Relaxed structures from a DFT study of an N vacancy near the interface of Si3N4 on the polar faces of Al0.25Ga0.75N

They can include metastable forms and reference structures, such as a clean host or a free molecule. Learned potentials proposed many of the starting structures, and made any amorphous part.

A periodic cell (Al40Ga110H42N291Si100, charge +1), relaxed in HSE06:
583
Lattice="11.0371 11.4701 0 -11.9201 11.4701 0 -0.3003 -0.2072 23.7841" pbc="T T T"
H -4.14 10.278 0.044
H 7.29 10.308 0.012
N 0.05 6.6 0.509
N -1.728 12.652 0.486
N 9.774 12.653 0.462
N -0.404 18.086 0.532
N -2.293 4.387 0.67
N -2.753 15.869 0.685
N -5.853 16.464 0.74
N 0.775 3.492 0.815
N 2.124 8.882 0.841
N -0.914 9.663 0.828
N -7.191 11.075 0.819
N 4.306 11.063 0.766
N -4.915 13.424 0.787
N 6.551 13.439 0.796
N -8.054 14.136 0.785
N 3.386 14.171 0.833
N 0.3 14.977 0.84
N 5.651 16.482 0.769
N -1.354 21.135 0.828
N 3.106 5.782 0.936
N -3.17 7.354 0.916
N -6.236 8.028 0.937
N 5.245 8.027 0.907
N -3.62 18.828 0.911
N 1.684 20.354 0.862
N -4.001 10.399 1.033
N 7.474 10.411 0.998
N -10.278 11.866 0.961
N 1.193 11.87 0.959
N 2.659 17.261 0.963
Ga 8.304 13.952 1.238
Ga -1.331 7.834 1.324
Al -2.221 10.95 1.34
Al 9.256 10.955 1.314
Ga -3.172 13.954 1.258
Ga -1.782 19.313 1.333
Al 0.412 1.658 1.357
Ga 2.603 4.063 1.425
Ga -0.508 4.843 1.379
Ga -3.637 5.553 1.44
Al 4.76 6.254 1.445
Ga 1.793 7.028 1.361
Al 0.841 10.173 1.426
Ga -5.378 11.726 1.436
Ga 6.099 11.734 1.419
Ga 2.919 12.35 1.438
Al -0.035 13.134 1.363
Ga -6.222 14.629 1.395
Ga 5.245 14.646 1.399
Ga -0.969 16.332 1.4
Ga -4.102 17.031 1.431
Ga 1.347 18.507 1.377
Al 0.4 21.641 1.433
Ga 6.988 8.622 1.539
Ga -7.584 9.308 1.528
Ga 3.901 9.316 1.491
Ga -8.566 12.352 1.471
Ga 2.134 15.552 1.461
Al 4.321 17.723 1.462
Ga -4.49 8.607 1.562
N -2.247 10.926 3.249
N 9.229 10.929 3.23
N 8.353 13.975 3.246
N 0.361 1.744 3.271
N -0.507 4.831 3.293
N -1.373 7.827 3.286
N 0.862 10.063 3.33
N -0.084 13.216 3.276
N -3.128 13.975 3.257
N -6.255 14.777 3.349
N -0.958 16.308 3.31
N -1.819 19.301 3.291
N 0.42 21.536 3.339
N 2.585 4.037 3.379
N -3.649 5.534 3.363
N 4.826 6.317 3.363
N 1.736 7.098 3.357
N 6.948 8.606 3.445
N -7.58 9.311 3.445
N 3.898 9.312 3.414
N -5.39 11.664 3.379
N 6.086 11.667 3.366
N -8.428 12.418 3.402
N 3.051 12.416 3.382
N 5.22 14.782 3.356
N 2.132 15.515 3.406
N -4.101 17.007 3.355
N 4.385 17.788 3.381
N 1.291 18.573 3.375
N -4.527 8.599 3.466
Ga -2.27 4.275 3.945
Al 3.042 5.815 3.909
Ga -0.928 9.632 3.935
Ga -10.237 11.906 3.929
Ga 1.246 11.906 3.919
Ga -1.819 12.702 3.95
Ga 9.657 12.704 3.939
Ga -4.92 13.472 3.937
Ga 6.558 13.475 3.925
Ga -2.72 15.75 3.949
Al 2.599 17.289 3.925
Ga -1.375 21.108 3.932
Ga 0.811 3.51 3.955
Ga -0.03 6.593 3.983
Ga -3.142 7.327 3.982
Al -6.261 8.065 4.028
Al 5.216 8.07 4.008
Al 2.141 8.841 3.991
Ga -4.022 10.422 3.981
Ga 7.454 10.428 3.965
Ga -7.131 11.134 4.048
Ga 4.345 11.135 4.032
Ga -8.014 14.218 3.994
Ga 3.461 14.216 3.99
Ga 0.361 14.981 3.968
Al -5.834 16.515 3.969
Al 5.649 16.515 3.977
Ga -0.475 18.069 3.994
Ga -3.592 18.803 3.971
Al 1.696 20.313 4.009
N 2.997 5.836 5.838
N -1.381 1.224 5.892
N 0.776 3.54 5.912
N -2.225 4.295 5.896
N -0.032 6.552 5.934
N -3.141 7.353 5.917
N -6.285 8.122 5.905
N 5.192 8.124 5.886
N -9.315 8.847 5.908
N 2.164 8.845 5.892
N -0.943 9.643 5.885
N -4.055 10.449 5.93
N 7.423 10.452 5.916
N -10.226 11.926 5.899
N 1.252 11.925 5.892
N -1.823 12.692 5.9
N -4.932 13.423 5.905
N 6.547 13.425 5.898
N -8.024 14.217 5.932
N 3.454 14.216 5.931
N 0.333 15.009 5.921
N -2.669 15.765 5.898
N -5.814 16.506 5.853
N 5.668 16.508 5.862
N 2.558 17.308 5.852
N -0.473 18.024 5.943
N -3.585 18.825 5.906
N -1.385 21.117 5.883
N -7.109 11.125 5.996
N 4.369 11.125 5.981
Ga -2.717 2.495 6.511
Ga 2.568 4.048 6.518
Al -0.496 4.798 6.519
Ga -3.604 5.552 6.501
Ga -6.704 6.313 6.522
Ga 4.772 6.316 6.505
Al 1.72 7.089 6.484
Ga -1.365 7.866 6.536
Ga -4.501 8.636 6.512
Ga 6.976 8.641 6.496
Al -7.583 9.358 6.531
Al 3.893 9.361 6.516
Ga 0.832 10.14 6.547
Ga -2.266 10.91 6.548
Ga 9.21 10.914 6.54
Al -5.371 11.678 6.539
Al 6.106 11.68 6.527
Ga -3.157 13.965 6.515
Ga -6.251 14.725 6.533
Ga 5.228 14.724 6.534
Ga 2.128 15.517 6.524
Al -0.937 16.267 6.522
Ga -4.047 17.025 6.491
Al 1.281 18.558 6.495
Ga -1.808 19.339 6.53
Ga 0.384 1.735 6.556
Ga -10.648 10.141 6.552
Ga -8.467 12.43 6.568
Ga 3.011 12.43 6.562
Ga -0.055 13.203 6.559
N -0.491 4.793 8.416
N -3.654 5.555 8.438
N 1.719 7.098 8.374
N 6.946 8.63 8.44
N -7.555 9.33 8.423
N 3.917 9.332 8.406
N -5.383 11.686 8.443
N 6.094 11.689 8.431
N -0.929 16.26 8.418
N -4.093 17.026 8.425
N 1.286 18.565 8.384
N 0.416 1.701 8.528
N -2.722 2.505 8.454
N 2.607 4.009 8.477
N -6.652 6.316 8.482
N 4.824 6.319 8.466
N -1.377 7.91 8.479
N -4.533 8.626 8.457
N -10.633 10.193 8.525
N 0.843 10.19 8.521
N -2.268 10.913 8.5
N 9.211 10.917 8.492
N -8.497 12.472 8.531
N 2.979 12.472 8.524
N -0.026 13.17 8.529
N -3.164 13.973 8.457
N -6.29 14.755 8.49
N 5.189 14.756 8.493
N 2.169 15.479 8.484
N -1.815 19.382 8.471
Ga -2.283 4.313 9.03
Ga -0.042 6.605 9.028
Ga -3.167 7.36 9.026
Al -6.255 8.089 9.037
Al 5.222 8.098 9.014
Ga -2.722 15.784 9.023
Al -5.813 16.507 9.037
Ga -0.48 18.074 9.022
Ga -3.608 18.833 9.008
Ga -1.393 1.239 9.106
Ga 0.837 3.519 9.123
Al -5.373 5.034 9.058
Ga 3.016 5.82 9.075
Ga -9.325 8.857 9.11
Ga 2.151 8.858 9.107
Ga -4.051 10.407 9.089
Ga 7.425 10.412 9.077
Ga -7.167 11.134 9.068
Ga 4.309 11.136 9.059
Ga -1.832 12.705 9.109
Ga -4.94 13.47 9.092
Ga 6.538 13.471 9.09
Al -8.025 14.232 9.096
Al 3.455 14.229 9.102
Ga 0.402 14.986 9.13
Ga 2.581 17.285 9.094
Ga -0.92 9.692 9.193
Al -10.203 11.927 9.17
Al 1.275 11.924 9.166
Ga -1.363 21.166 9.186
N -3.143 7.389 10.938
N -6.267 8.091 10.929
N 5.21 8.106 10.9
N -2.727 15.793 10.946
N -5.793 16.483 10.929
N -0.458 18.118 10.946
N -3.579 18.86 10.916
N -2.291 4.324 10.956
N -5.355 5.007 10.955
N 2.957 5.855 11.02
N -0.027 6.651 10.955
N 7.428 10.421 11.041
N -7.212 11.054 11.014
N 4.263 11.056 11
N -8.023 14.247 10.998
N 3.459 14.239 11.003
N 2.525 17.317 11.042
N -1.413 1.304 11.051
N 0.809 3.507 11.118
N -9.302 8.813 11.079
N 2.172 8.814 11.079
N -4.049 10.415 11.054
N -10.229 11.933 11.103
N 1.243 11.926 11.091
N -1.855 12.769 11.053
N -4.887 13.456 11.067
N 6.594 13.456 11.062
N 0.378 14.971 11.128
N -0.925 9.757 11.216
N -1.364 21.233 11.206
Ga -0.52 4.875 11.527
Ga 4.78 6.295 11.514
Ga -0.952 16.341 11.518
Al 0.348 1.721 11.643
Al -2.698 2.588 11.576
Ga -3.624 5.63 11.593
Ga -6.697 6.279 11.572
Ga -1.39 7.907 11.619
Ga -4.499 8.604 11.581
Ga 6.983 8.606 11.552
Al -7.556 9.269 11.604
Al 3.922 9.277 11.593
Ga -5.451 11.639 11.598
Ga 6.02 11.644 11.589
Al -0.09 13.183 11.646
Al -3.134 14.059 11.569
Ga -6.253 14.717 11.61
Ga 5.224 14.703 11.629
Ga -4.061 17.1 11.571
Ga -1.823 19.376 11.593
Al 1.662 7.08 11.677
Ga 9.127 11.035 11.745
Ga -8.436 12.449 11.695
Ga 3.032 12.442 11.702
Al 1.229 18.547 11.673
Ga 2.588 4.073 11.753
Ga -2.349 11.031 11.752
Ga 2.163 15.532 11.782
Ga -10.539 10.121 11.862
Ga 0.937 10.125 11.868
H 0.226 1.541 13.223
H -0.206 12.976 13.225
H -8.123 12.634 13.291
H 3.268 12.599 13.288
N -2.551 2.964 13.384
N 5.003 6.15 13.402
N 6.978 8.299 13.443
N -5.826 11.482 13.435
N 5.647 11.502 13.423
N -2.967 14.432 13.371
N -1.123 16.682 13.444
N -0.698 5.216 13.457
N -3.415 5.792 13.513
N -6.467 6.122 13.476
N -1.507 7.832 13.519
N -4.511 8.312 13.482
N -3.847 17.253 13.487
N 0.953 18.633 13.545
N -1.93 19.293 13.486
N 2.909 4.327 13.63
N 1.375 7.167 13.554
N -7.432 8.698 13.565
N 4.044 8.713 13.553
N 5.127 14.618 13.735
N -6.367 14.653 13.716
N 2.514 15.757 13.66
N -9.905 9.837 13.819
N 1.553 9.842 13.83
N -2.911 11.483 13.824
N 8.569 11.489 13.801
Si -2.342 4.583 13.934
H -0.032 4.552 13.875
H -7.228 9.635 13.944
H 4.243 9.649 13.939
H -5.401 14.92 13.932
H 6.099 14.864 13.947
H -0.461 16.015 13.867
Si -2.766 16.053 13.916
Si -3.103 7.434 14.038
Si 5.482 7.646 14.023
Si -3.528 18.896 13.995
Si -0.233 6.855 14.124
Si -6.001 7.636 14.061
Si -7.412 16.19 14.147
Si -0.656 18.32 14.1
Si 4.112 16.132 14.222
H 0.442 2.678 14.288
Si 2.369 8.361 14.314
H 0.012 14.127 14.296
Si 1.936 19.821 14.321
H -2.169 10.993 14.372
H 9.309 10.998 14.35
Si -6.329 12.846 14.406
Si -4.534 11.221 14.518
Si 6.948 11.204 14.484
Si 5.158 12.83 14.452
Si -3.073 13.212 14.547
Si 8.387 13.208 14.56
N 0.55 3.403 15.009
N 0.114 14.871 14.997
Si 2.162 3.941 15.109
Si -10.583 10.61 15.108
Si 0.877 10.608 15.13
N -4.666 12.902 15.119
N 6.812 12.869 15.15
Si 1.733 15.384 15.121
N -10.394 12.289 15.348
N 1.07 12.28 15.398
N -1.248 22.142 15.524
N -2.285 4.328 15.6
N -0.825 10.663 15.555
N -2.712 15.809 15.584
N 5.684 7.673 15.739
N -8.541 14.248 15.657
N 2.921 14.221 15.713
N -3.452 19.348 15.702
N -1.387 1.85 15.756
N -5.809 7.721 15.775
N -3.045 7.888 15.758
N 6.584 10.193 15.787
N -7.26 12.005 15.768
N 4.211 11.952 15.771
N -1.827 13.324 15.757
N 4.633 4.95 15.86
N -0.407 6.796 15.88
N -4.9 10.274 15.884
N -0.814 18.28 15.851
Si -0.873 3.468 16.017
N -8.682 8.06 16.025
N 2.795 8.052 16.009
Si -1.306 14.942 16.008
N 4.261 16.312 15.957
Si -0.096 0.831 16.109
Si -0.556 12.292 16.144
Si -8.893 12.684 16.081
Si 2.575 12.66 16.147
H -2.446 5.116 16.211
H -2.864 16.604 16.187
N 1.508 16.734 16.248
N 1.925 5.237 16.299
Si 7.034 8.604 16.279
Si -4.469 8.652 16.334
H -5.266 13.786 16.609
Si 4.367 7.941 16.734
Si -7.317 14.917 16.673
Si -2.092 19.092 16.72
Si -1.688 7.592 16.773
Si -7.126 7.956 16.776
N -10.208 10.036 16.753
N 1.255 10.023 16.772
Si -6.295 10.919 16.806
Si 5.263 10.876 16.774
Si 4.084 14.82 16.849
H 5.963 13.534 16.931
Si 0.463 5.752 17.018
Si 0.054 17.236 16.994
Si 3.428 5.409 17.062
Si 2.996 16.874 17.057
Si -0.815 21.702 17.145
Si -0.394 10.217 17.176
N -5.95 14.162 17.287
Si 2.499 9.169 17.446
N -7.287 9.615 17.416
N 4.234 9.583 17.373
N -0.426 4.206 17.469
Si -9.006 9.165 17.469
N -0.847 15.686 17.453
N 5.239 13.835 17.588
H -5.069 17.55 17.647
H -4.653 6.056 17.684
N -9.294 12.784 17.731
N -0.123 0.351 17.844
N -1.224 8.937 17.809
N 2.142 12.831 17.793
N -1.617 20.414 17.783
N -0.626 11.81 17.879
N -2.474 17.942 17.909
N 3.635 3.97 18.02
N -2.068 6.429 17.97
N 4.059 6.71 17.95
N 7.091 8.778 18
N 6.399 11.597 18.032
N 3.611 18.178 17.971
N -4.502 8.856 18.054
H -9.94 12.1 18.095
N 3.044 15.485 18.069
N -5.375 11.689 18.208
H 1.583 12.095 18.195
N 0.595 6.753 18.443
N 0.183 18.24 18.423
H 8.33 13.598 18.49
Si -3.942 17.526 18.596
Si -3.551 6.002 18.66
Si 7.38 10.377 18.725
Si -5.887 13.271 18.741
Si -9.029 14.109 18.736
Si -4.269 10.447 18.821
Si 2.225 14.201 18.804
Si -1.421 3.89 18.909
Si -1.84 15.382 18.886
N -1.828 2.211 18.993
Si 5.454 12.748 19.01
N -2.295 13.716 19.019
N -3.11 4.447 19.232
N -9.352 8.828 19.227
N 2.107 8.844 19.186
N -3.5 16.004 19.214
Si -1.329 18.002 19.216
Si -1.082 0.702 19.269
Si -0.892 6.486 19.262
N 8.995 10.694 19.344
Si -1.602 12.167 19.285
N -2.606 10.708 19.363
Si -1.435 9.3 19.5
H -3.21 13.749 19.464
Si -1.805 20.783 19.486
Si -5.034 8.146 19.599
Si 6.505 8.142 19.56
N -7.588 13.459 19.618
Si 4.281 6.304 19.666
Si 3.814 17.682 19.682
Si 1.603 7.265 19.775
N 4.525 11.401 19.803
N 0.85 14.482 19.835
Si 1.168 18.709 19.796
N 1.664 2.994 19.896
N -0.459 4.917 19.92
N -0.96 16.469 19.912
N 3.373 13.752 19.977
N 4.984 16.345 20.032
N -6.493 16.387 20.026
N 2.587 5.865 20.1
N -4.008 6.886 20.088
N 4.904 7.935 20.119
N -5.296 14.11 20.128
N 2.112 17.294 20.136
N -4.426 18.325 20.08
N -6.626 7.844 20.195
N -1.591 7.759 20.186
N -4.988 9.779 20.229
N 6.651 9.765 20.162
N 5.964 13.933 20.233
N -2.026 19.255 20.157
Si -4.372 4.036 20.305
N -9.605 11.727 20.316
Si -4.772 15.762 20.307
N -0.065 9.889 20.423
Si 1.693 10.055 20.421
N 1.674 11.778 20.361
Si 1.247 4.628 20.459
Si -9.762 10.006 20.489
Si -7.864 11.888 20.523
Si 0.68 16.109 20.475
N -0.465 21.369 20.454
Si 4.781 9.753 20.645
Si -6.89 14.77 20.555
Si 4.458 14.808 20.626
Si 3.311 12.188 20.652
Si -6.863 9.514 20.847
Si 1.281 1.525 20.89
Si 0.658 13.052 20.915
N -0.388 0.957 20.952
H -0.41 10.699 20.954
N -0.966 12.374 21.026
H -0.817 22.193 20.955
Si -2.806 7.356 21.319
H 0.139 8.183 21.338
Si -3.22 18.843 21.313
H -0.296 19.668 21.347
N 0.7 7.333 21.38
N 0.244 18.806 21.388
N 3.135 9.887 21.511
N -8.479 9.686 21.741
Si -4.295 10.061 21.807
Si 7.27 10.092 21.762
N -4.128 4.304 22.038
N 7.981 11.738 21.99
N -3.607 11.717 22.075
N -4.591 15.881 22.053
N 0.829 4.783 22.164
N -1.922 5.994 22.185
N -3.327 8.721 22.161
N 8.194 8.732 22.167
N 5.535 10.159 22.243
N -7.749 12.324 22.224
N -7.397 14.995 22.168
N 0.317 16.275 22.186
N -2.375 17.493 22.205
H 7.178 12.316 22.263
N 3.611 12.4 22.328
N 4.065 15.095 22.275
Si -1.621 1.244 22.369
N 1.713 2.211 22.408
N -1.343 3.013 22.37
H -6.009 6.117 22.393
H 5.3 6.082 22.379
N -6.028 10.011 22.357
Si -2.138 12.695 22.406
N 1.208 13.747 22.4
N -1.842 14.487 22.39
Si -0.147 6.19 22.47
H -4.373 12.249 22.505
Si -0.611 17.691 22.494
Si -2.511 4.378 22.684
Si -2.969 15.878 22.706
Si 4.049 10.823 22.803
Si -6.206 16.194 22.775
Si 5.322 16.2 22.801
Si 0.411 3.301 22.875
Si -7.491 10.754 22.875
Si -8.457 13.764 22.852
Si 2.967 13.869 22.898
Si -0.092 14.799 22.902
H 1.892 8.672 23.606
H -1.254 9.453 23.59
H 1.48 20.156 23.626
H -1.691 20.912 23.59
H -3.539 7.312 23.693
H -6.509 7.892 23.704
H 4.972 7.874 23.672
H -3.97 18.787 23.687
